Relaxed point defects in AgGaTe2 (I-42d)

Each is one defect in a periodic cell, named by the atoms that it adds and removes. Nearby atoms may have rearranged, and its site needn't be the most stable one. Unless it was free, the lattice is the bulk crystal's, which may come from another functional.

Ga in place of one Te atom (Ag12Ga13Te23, charge -1, atomic moments summing to 1.1 μB), relaxed in r2SCAN+rVV10:
48
Lattice="-9.4894 3.1631 -6.0251 -3.1631 9.4894 6.0251 3.1631 9.4894 -6.0251" pbc="T T T"
Ag -6.259 9.554 -9.087
Ga -3.45 12.719 -9.138
Te -7.873 7.865 -7.618
Te -7.852 14.075 -7.537
Te -4.703 11.102 -7.446
Ga -6.587 6.222 -5.952
Ag -3.08 9.414 -5.957
Ag -9.44 9.49 -6.045
Ga -6.296 12.586 -6.004
Ag -9.433 15.796 -6.029
Ag -9.459 3.232 -5.947
Te -4.911 7.859 -4.587
Te -4.833 14.236 -4.552
Ga -7.934 4.754 -4.533
Te 1.46 7.916 -4.543
Te -7.8 11.071 -4.472
Te -1.433 11.083 -4.505
Te -7.75 17.398 -4.537
Ag -9.47 6.254 -3.099
Ag -3.218 6.34 -3.016
Ga -6.283 9.446 -3.044
Ga 0.005 9.476 -3.005
Ag -9.465 12.69 -2.96
Ag -3.158 12.663 -3.008
Ga -6.326 15.779 -3.014
Te -4.777 4.549 -1.591
Te -7.904 7.977 -1.564
Te -1.523 1.738 -1.489
Te -1.592 8.01 -1.514
Te -4.752 10.959 -1.506
Te -1.542 14.348 -1.509
Te -7.928 14.414 -1.464
Te -4.702 17.272 -1.541
Te -11.052 11 -1.44
Ag -6.257 6.303 -0.059
Ga -3.17 3.207 -0.026
Ga -9.413 9.491 0.001
Ga -3.154 9.503 -0.007
Ag -6.388 12.62 -0.016
Ga -3.166 15.788 -0.008
Te -1.673 4.768 1.496
Te -4.625 7.917 1.502
Te -1.682 11.082 1.504
Te -4.669 14.225 1.483
Te -8.065 11.099 1.567
Ga -3.12 6.366 3.03
Ag -6.285 9.543 3.029
Ga -3.14 12.715 2.993

Ga in place of one Te atom (Ag12Ga13Te23, charge -3), relaxed in r2SCAN+rVV10:
48
Lattice="-9.4894 3.1631 -6.0251 -3.1631 9.4894 6.0251 3.1631 9.4894 -6.0251" pbc="T T T"
Ag -6.239 12.633 -11.891
Ag -6.267 9.514 -9.028
Te -7.87 7.807 -7.582
Te -4.667 11.177 -7.55
Te -7.89 14.086 -7.495
Ga -6.27 12.564 -6.053
Ag -9.441 9.455 -6.036
Ag -3.12 9.494 -5.985
Ag -9.443 15.841 -6.004
Ga -6.632 6.088 -5.827
Te -4.898 7.879 -4.622
Te -4.799 14.22 -4.589
Ga -8.197 4.821 -4.476
Te 1.443 7.878 -4.523
Te -7.78 11.064 -4.487
Te -1.396 11.087 -4.526
Te -7.718 17.419 -4.535
Ga -6.627 3.384 -3.343
Ag -9.533 6.347 -3.062
Ga -6.282 9.407 -3.052
Ag -3.257 6.355 -2.998
Ga 0.012 9.482 -3.003
Ag -9.433 12.7 -2.958
Ag -3.109 12.678 -3.012
Ga -6.293 15.76 -3.035
Te -4.762 4.492 -1.623
Te -1.47 1.638 -1.492
Te -7.889 7.948 -1.54
Te -1.589 8.006 -1.505
Te -4.737 10.954 -1.54
Te -7.899 14.443 -1.477
Te -1.547 14.399 -1.489
Te -4.718 17.272 -1.519
Te -11.03 11.032 -1.416
Ga -3.098 3.199 -0.091
Ag -6.18 6.262 -0.087
Ga -9.351 9.52 -0.003
Ga -3.16 9.507 -0.01
Ag -6.412 12.592 -0.046
Ga -3.212 15.77 0.033
Te -1.723 4.796 1.515
Te -4.648 7.94 1.485
Te -1.689 11.087 1.504
Te -4.713 14.188 1.509
Te -8.036 11.086 1.592
Ga -3.098 6.423 3.023
Ga -3.161 12.693 3.023
Ag -6.294 9.525 3.057

Ga in place of one Ag atom (Ag11Ga13Te24, charge +2), relaxed in r2SCAN+rVV10:
48
Lattice="-9.4894 3.1631 -6.0251 -3.1631 9.4894 6.0251 3.1631 9.4894 -6.0251" pbc="T T T"
Ag -6.324 9.51 -9.046
Ga -3.179 12.55 -8.999
Te -7.928 7.83 -7.549
Te -4.772 11.148 -7.478
Te -7.883 14.148 -7.518
Ga -6.323 6.343 -6.125
Ga -9.483 3.168 -6.025
Ag -3.203 9.425 -5.982
Ag -9.493 9.516 -6.012
Ga -6.345 12.656 -5.996
Ga -0.047 12.654 -5.951
Ag -9.463 15.827 -6.012
Ga -6.307 18.971 -5.952
Te -7.841 4.697 -4.556
Te 1.519 7.966 -4.568
Te -4.93 7.853 -4.492
Te -7.827 11.083 -4.497
Te -1.514 11.051 -4.51
Te -4.848 14.246 -4.542
Te -7.801 17.403 -4.495
Ga -0.099 15.833 -3.061
Ag -9.515 6.331 -3.044
Ag -3.179 6.329 -3.006
Ga -6.354 9.502 -3.014
Ga 0.006 9.573 -2.988
Ag -9.498 12.678 -2.979
Ag -3.198 12.66 -3.013
Ga -6.311 15.805 -3.029
Ag -3.147 18.96 -2.992
Te -1.551 8.012 -1.558
Te -1.525 1.653 -1.466
Te -4.74 4.594 -1.534
Te -7.963 8.043 -1.53
Te -11.131 11.01 -1.471
Te -4.758 10.96 -1.515
Te -7.881 14.333 -1.506
Te -1.569 14.317 -1.526
Te -4.755 17.29 -1.502
Ga -3.143 9.491 -0.067
Ga -3.158 15.791 -0.081
Ag -6.338 6.328 -0.045
Ag -6.266 12.683 0.026
Te -4.655 7.937 1.44
Te -1.71 4.783 1.509
Te -1.662 11.044 1.462
Te -7.975 11.087 1.515
Te -4.583 14.264 1.544
Ga -3.072 12.64 2.958

One interstitial Ag atom (Ag25Ga24Te48, charge +1), relaxed in r2SCAN+rVV10:
97
Lattice="-9.4894 -9.4894 -6.0251 9.4894 -9.4894 -6.0251 6.3263 -6.3263 12.0502" pbc="T T T"
Te 1.696 -17.384 -10.551
Ag -0.002 -15.82 -9.042
Te 1.611 -20.418 -7.488
Te -4.745 -14.122 -7.533
Te 1.572 -14.126 -7.536
Ga -6.317 -12.634 -6.052
Ga 6.249 -12.589 -6.094
Ag 3.141 -15.83 -6.039
Ga -0.016 -12.66 -6.037
Ag -3.165 -9.493 -6.022
Ag 3.124 -9.474 -6.013
Te 7.759 -11.034 -4.551
Te 4.857 -20.562 -4.518
Te 1.455 -17.391 -4.513
Ag 8.01 -14.259 -4.512
Te -1.473 -14.238 -4.524
Te 4.832 -14.234 -4.522
Te -4.864 -11.075 -4.522
Te 1.45 -11.084 -4.529
Te -1.475 -7.907 -4.526
Te 4.852 -7.91 -4.531
Ag 3.134 -19.002 -3.031
Ga -0.015 -15.813 -3.008
Ag -3.169 -12.659 -3.026
Ag 3.133 -12.642 -3.001
Ag 9.54 -12.54 -2.978
Ga -6.331 -9.484 -3.038
Ga -0.024 -9.507 -3.034
Ga 6.3 -9.461 -2.983
Ag -3.178 -6.35 -3.021
Ag 3.171 -6.313 -3.027
Ga 6.242 -15.884 -2.947
Te 1.615 -8.065 -1.556
Te 4.741 -23.604 -1.516
Te -1.591 -17.289 -1.511
Te 4.68 -17.33 -1.457
Te 1.569 -14.35 -1.506
Te 7.882 -14.367 -1.482
Te -1.58 -10.977 -1.515
Te 4.734 -10.958 -1.506
Te -4.757 -8.03 -1.512
Te 7.906 -8.013 -1.505
Te -1.596 -4.616 -1.527
Ag 6.323 -19.007 0.013
Ga 3.118 -15.809 0.031
Ga 9.524 -15.838 0.016
Ag -0.005 -12.661 0.006
Ag 6.301 -12.637 0.019
Ga -3.185 -9.523 -0.04
Ga 3.161 -9.506 0.024
Ga 9.469 -9.476 0.016
Ag 0.067 -6.458 -0.032
Ag 6.321 -6.325 0.003
Te 4.618 -20.57 1.514
Te 1.67 -17.407 1.519
Te 8.007 -17.395 1.49
Te -1.703 -14.238 1.499
Te 4.621 -14.241 1.507
Te 10.951 -14.229 1.513
Te 1.69 -11.088 1.507
Te 8.014 -11.074 1.507
Te -1.732 -7.953 1.54
Te 4.633 -7.913 1.501
Te 1.726 -4.75 1.506
Ga 3.159 -18.977 3.013
Ga 9.458 -19 2.985
Ag -0.006 -15.799 3.009
Ag 6.311 -15.821 3.012
Ag 12.662 -15.81 2.996
Ga -3.156 -12.657 3.006
Ga 3.168 -12.652 3.019
Ga 9.476 -12.651 3.02
Ag 0.022 -9.516 3.029
Ag 6.323 -9.495 3.007
Ga 3.185 -6.35 3.03
Te 4.735 -17.513 4.517
Te 11.006 -17.47 4.47
Te 1.589 -14.125 4.515
Te 7.889 -14.119 4.51
Te -1.583 -11.193 4.519
Te 4.739 -11.178 4.515
Te 11.056 -11.189 4.521
Te 1.592 -7.807 4.521
Te 4.747 -4.86 4.516
Ag -3.149 -15.788 6.01
Ga 0.011 -12.657 6.011
Ga 6.312 -12.65 6.012
Ga 12.649 -12.649 6.016
Ag 3.164 -9.499 6.037
Ag 9.475 -9.49 6.023
Ga 6.326 -6.331 6.017
Ag 3.174 -3.184 6.037
Te 1.467 -11.077 7.531
Te 7.79 -11.081 7.52
Te 4.86 -7.913 7.528
Ga 6.361 -9.471 9.016
Te 7.906 -8.007 10.542

One Ag vacancy (Ag23Ga24Te48, charge -1), relaxed in r2SCAN+rVV10:
95
Lattice="-9.4894 -9.4894 -6.0251 9.4894 -9.4894 -6.0251 6.3263 -6.3263 12.0502" pbc="T T T"
Te 1.616 -17.569 -10.73
Ag 0.083 -15.916 -9.144
Te 1.582 -20.45 -7.554
Te 1.572 -14.142 -7.582
Te -4.76 -14.106 -7.524
Ga 0.004 -18.973 -6.057
Ga 0.003 -12.674 -6.054
Ga -6.363 -12.607 -6.061
Ag 3.171 -15.797 -6.038
Ga 6.385 -12.618 -5.994
Ag 3.178 -9.505 -6.034
Te 7.883 -10.905 -4.711
Te 4.854 -20.576 -4.512
Te 1.469 -17.39 -4.528
Te -1.468 -14.241 -4.529
Te 4.88 -14.219 -4.526
Te -4.855 -11.086 -4.511
Te 1.466 -11.09 -4.534
Te -1.467 -7.91 -4.529
Te 4.857 -7.901 -4.516
Ag 9.409 -12.552 -3.114
Ga -6.362 -9.455 -3.071
Ga 6.367 -9.532 -3.08
Ag 3.171 -18.97 -3.014
Ga -0.005 -15.822 -3.012
Ga 6.325 -15.805 -3.002
Ag -3.158 -12.663 -3.009
Ag 3.164 -12.662 -3.011
Ga 0 -9.499 -3.023
Ag -3.169 -6.326 -3.018
Ag 3.158 -6.329 -3.01
Te -1.593 -17.285 -1.503
Te 4.743 -17.274 -1.483
Te 1.565 -14.346 -1.497
Te 7.94 -14.324 -1.536
Te -1.577 -10.96 -1.5
Te 4.769 -10.963 -1.529
Te -4.762 -8.028 -1.526
Te 1.57 -8.027 -1.505
Te 7.904 -8.021 -1.538
Te -1.585 -4.639 -1.514
Te 4.917 -23.688 -1.323
Ag 0.01 -18.973 0
Ag 6.327 -18.997 0.013
Ga 3.138 -15.817 0.022
Ga 9.514 -15.793 -0.002
Ag -0.014 -12.656 0.034
Ag 6.332 -12.666 -0.007
Ag 12.641 -12.652 -0.01
Ga -3.184 -9.495 -0.006
Ga 3.18 -9.495 -0.025
Ag 0.008 -6.313 0.02
Ag 6.328 -6.337 -0.016
Te 4.623 -20.581 1.518
Te 1.664 -17.379 1.548
Te 8.037 -17.387 1.491
Te -1.7 -14.238 1.54
Te 4.625 -14.229 1.508
Te 10.993 -14.249 1.541
Te 1.712 -11.061 1.5
Te 8.033 -11.072 1.493
Te -1.711 -7.91 1.505
Te 4.628 -7.911 1.498
Te 1.704 -4.725 1.523
Ga 3.158 -18.989 3.007
Ga 9.505 -18.976 3.006
Ag 6.334 -15.812 3.006
Ga 3.156 -12.654 3.024
Ga 9.508 -12.646 3.008
Ag 0.01 -9.479 3.009
Ag 6.322 -9.499 3.003
Ga 3.166 -6.321 3.011
Ag -0.107 -15.901 3.12
Ag 12.75 -15.736 3.123
Ga -3.207 -12.683 3.067
Te 4.74 -17.514 4.512
Te 11.094 -17.522 4.506
Te 1.559 -14.117 4.506
Te 7.916 -14.108 4.522
Te -1.569 -11.182 4.505
Te 4.74 -11.182 4.526
Te 11.09 -11.192 4.523
Te 1.597 -7.793 4.525
Te 4.754 -4.871 4.53
Ag 3.146 -15.811 6.016
Ga 12.691 -12.701 5.986
Ga 6.336 -12.636 6.037
Ga -0.054 -12.692 6.058
Ag 3.166 -9.486 6.056
Ga 6.324 -6.331 6.061
Te 1.445 -11.094 7.52
Te 7.795 -11.048 7.549
Te 4.853 -7.908 7.563
Ga 6.365 -9.453 9.097
Te 7.737 -7.945 10.732
